Relaxed surfaces of SiSTe (I212121)

Miller indices refer to the conventional cell with roughly a = 6.1 Å, b = 5.7 Å, c = 9.4 Å. A slab's termination, or an adsorbate's site, needn't be the most stable one. Unless it was free, the lattice is the bulk crystal's, which may come from another functional.

A (100) slab (20 S, 20 Si and 20 Te atoms), relaxed in r2SCAN+rVV10:
60
Lattice="9.4282 0 0 0 11.3888 0 0 0 29.771" pbc="T T F"
S 7.668 10.167 6.981
Te 5.428 11.119 7.076
Te 7.759 6.442 7.169
S 6.982 2.975 7.746
Si 6.2 1.303 8.906
Si 7.833 4.612 8.927
Si 7.751 9.619 9.06
Si 6.635 7.516 9.213
Te 0.509 8.583 9.721
Te 0.113 3.069 9.941
Te 4.424 8.515 9.884
Te 4.621 2.801 10.121
S 7.342 0.018 10.214
S 6.935 5.795 10.489
S 2.322 0.091 10.582
S 2.431 5.643 10.616
Si 1.288 9.941 11.688
Si 3.417 1.446 11.838
Si 1.277 4.276 11.805
Si 3.471 7.139 11.758
S 2.366 8.564 12.948
S 2.311 2.845 13.047
Te 9.408 0 13.256
Te 4.733 11.307 13.309
Te 4.677 5.676 13.387
Te 0.029 5.774 13.364
S 7.085 2.861 13.646
S 7.09 8.523 13.688
Si 6 1.421 14.844
Si 8.167 4.271 14.885
Si 6 7.121 14.927
Si 8.167 9.965 14.885
S 7.09 0.018 16.083
S 7.085 5.681 16.125
Te 0.029 2.768 16.407
Te 4.677 2.866 16.384
Te 9.408 8.541 16.515
Te 4.733 8.623 16.462
S 2.311 5.696 16.724
S 2.366 11.366 16.823
Si 3.417 7.096 17.933
Si 3.471 1.403 18.013
Si 1.277 4.266 17.966
Si 1.288 9.99 18.083
S 2.431 2.898 19.155
S 2.322 8.451 19.189
S 6.935 2.746 19.282
Te 4.621 5.741 19.65
S 7.342 8.524 19.557
Te 0.113 5.472 19.83
Te 4.424 0.027 19.887
Te 0.509 11.347 20.049
Si 6.635 1.026 20.558
Si 7.751 10.312 20.711
Si 7.833 3.93 20.844
Si 6.2 7.239 20.865
S 6.982 5.566 22.025
Te 7.759 2.1 22.602
Te 5.428 8.812 22.695
S 7.668 9.763 22.79

A (100) slab (10 S, 10 Si and 10 Te atoms), relaxed in r2SCAN+rVV10 with the first 14 atoms held:
30
Lattice="5.6944 0 0 0 9.4282 0 0 0 29.4355" pbc="T T F"
Si 1.424 1.275 11.783
Si 4.271 3.44 11.783
S 2.847 2.357 12.999
Te 5.63 0 13.334
Te 0.064 4.714 13.334
S 2.847 7.071 13.67
Si 4.271 5.989 14.885
Si 1.424 8.154 14.885
S 0 7.071 16.101
Te 2.911 0 16.437
Te 2.783 4.714 16.437
S 0 2.357 16.772
Si 1.424 1.275 17.988
Si 4.271 3.44 17.988
Te 5.607 5.67 6.6
Te 0.105 8.445 6.585
S 2.857 7.076 7.729
Si 4.396 6.079 8.796
Si 1.305 8.059 8.792
Te 2.806 0.185 10.019
Te 2.888 4.533 10.022
S 0.006 7.067 10.18
S 0 2.357 10.589
S 2.862 2.337 19.214
Te 0.152 4.778 19.46
Te 0.156 0.024 19.837
S 2.804 6.898 20.069
Si 4.861 6.91 20.362
Si 1.949 8.42 21.559
S 0.102 7.236 22.22

A (011) slab (12 S, 12 Si and 12 Te atoms), relaxed in r2SCAN+rVV10:
36
Lattice="6.2044 0 0 0 11.0144 0 0 0 28.883" pbc="T T F"
S 0.915 2.595 7.195
Te 4.623 0.059 8.254
Te 1.829 4.994 8.371
Si 6.203 1.934 8.892
Si 2.833 7.101 9.54
S 1.934 9.006 9.496
S 4.885 3.45 9.778
Si 0.034 5.015 10.165
Si 3.118 10.73 10.22
Te 5.105 7.286 10.406
Te 1.434 1.402 10.923
S 1.221 4.953 11.978
S 4.313 10.454 12.003
Te 4.606 2.912 13.179
Te 1.61 8.396 13.196
Si 6.19 4.77 13.745
Si 3.109 10.296 13.798
S 4.982 6.456 14.355
S 1.88 0.904 14.528
Si 3.088 2.59 15.138
Si 0.007 8.079 15.085
Te 1.504 4.448 15.704
Te 4.712 9.978 15.687
S 4.323 2.407 16.905
S 1.211 7.921 16.88
Te 4.537 5.958 17.96
Te 2.002 0.074 18.477
Si 3.136 2.345 18.718
Si 0.016 7.644 18.663
S 1.783 3.91 19.105
Si 5.935 0.259 19.343
S 5.036 9.369 19.387
Si 3.101 5.426 19.991
Te 4.932 2.366 20.512
Te 1.521 7.301 20.629
S 4.017 4.765 21.688

A (110) slab (16 S, 16 Si and 16 Te atoms), relaxed in r2SCAN+rVV10:
48
Lattice="8.4214 0 0 0 9.4282 0 0 0 31.1358" pbc="T T F"
Te 1.836 8.234 6.937
Te 7.08 5.035 7.165
Si 0.241 6.664 7.938
S 4.976 2.463 8.551
Si 6.547 3.443 9.262
S 0.106 2.507 9.453
S 4.215 6.99 9.499
Si 2.33 8.016 9.453
S 0.557 6.885 9.976
Te 2.564 0.415 11.08
Te 6.532 0.06 11.283
Si 0.24 1.383 11.277
Te 2.446 4.525 11.332
Te 6.609 4.767 11.402
Si 4.458 5.992 11.423
S 0.31 2.336 13.222
S 4.483 7.173 13.227
Si 6.374 8.209 13.444
Si 2.18 3.384 13.513
S 8.225 7.098 13.661
S 4.037 2.306 13.751
Te 6.126 4.707 15.502
Si 8.279 5.968 15.507
Te 1.97 9.412 15.516
Si 4.117 1.254 15.629
Te 2.005 4.698 15.62
Te 6.269 9.421 15.634
S 8.359 7.02 17.385
S 4.171 2.384 17.475
Si 1.795 8.098 17.623
Si 6.022 3.495 17.692
S 7.913 2.458 17.909
S 3.664 7.05 17.914
Te 5.787 0.053 19.733
Si 7.938 1.278 19.713
Te 1.528 9.239 19.803
Te 5.864 4.775 19.852
Si 3.734 6.097 19.859
Te 1.41 5.129 20.056
S 3.417 2.171 21.16
S 8.18 2.276 21.637
Si 1.645 3.301 21.683
S 3.869 7.221 21.683
Si 5.849 8.157 21.874
S 7.42 7.177 22.584
Si 3.733 1.95 23.198
Te 5.316 0.321 23.97
Te 2.139 3.52 24.198
